Computed properties of CsAg2OCl (P4/mmm)

This crystal was derived from RbK2OCl (P4/mbm; itself a constructed crystal) by replacing Rb by Cs, then replacing K by Ag.

VASP relaxed the cell in PBEsol, with PBE PAW potentials (O, Cl, Ag, Cs_sv), a 520 eV cutoff, Gaussian smearing of 0.1 eV. That geometry also served for the hybrid HSE06 (VASP) and r2SCAN (GPAW). A copy was also relaxed with the machine-learned potential MACE-MPA-0.

Computing times, on virtual CPUs of a shared Intel Xeon server
Method | k-points | One run
PBEsol (VASP) | 5×5×6 | not given
r2SCAN (GPAW) | 5×5×6 | 3.4 min on 8 CPUs
TPSSh (VASP) | 3×3×3 | not given
HSE06 (VASP) | 6×6×6 | not given
MACE-MPA-0 | n/a | under 1 s on 1 CPU
One run is the wall time to compute the 10-atom cell from scratch, at fixed geometry with those k-points, plus any analysis of its bands, orbitals and charges, which differs between methods. HSE06 (VASP) takes its exact exchange from every second k-point along each axis.

The cell's proportions changed by 23% as it relaxed. A machine-learned potential finds that this structure, once disturbed, distorts and gains at least 101 meV per atom.

Tetragonal, P4/mmm (No. 123), with a = 4.363 Å, c = 6.182 Å
O 1b (0, 0, 1/2)
Cl 1c (1/2, 1/2, 0)
Ag 2e (0, 1/2, 1/2)
Cs 1a (0, 0, 0)

Cs has 4 Cl at 3.08 and 2 O at 3.09 Å.

Property | Method and value
Band gap (eV) | PBEsol gives 0.18, HSE06 gives 1.62, r2SCAN gives 0.65
Formation energy (eV/atom) | PBEsol gives −0.600, MACE-MPA-0 gives −0.728
Volume per atom (Å³) | PBEsol gives 23.54, MACE-MPA-0 gives 27.47
Bulk modulus (GPa) | MACE-MPA-0 gives 20

The PBEsol gap is so narrow that the bands may be crossed or inverted. Local-orbital LDA in the program SIESTA disagrees on the volume per atom, giving 21.47 Å³.

At 0 K, local-orbital LDA in the program SIESTA finds it unstable, with imaginary vibration at the zone centre (down to 124i cm⁻¹).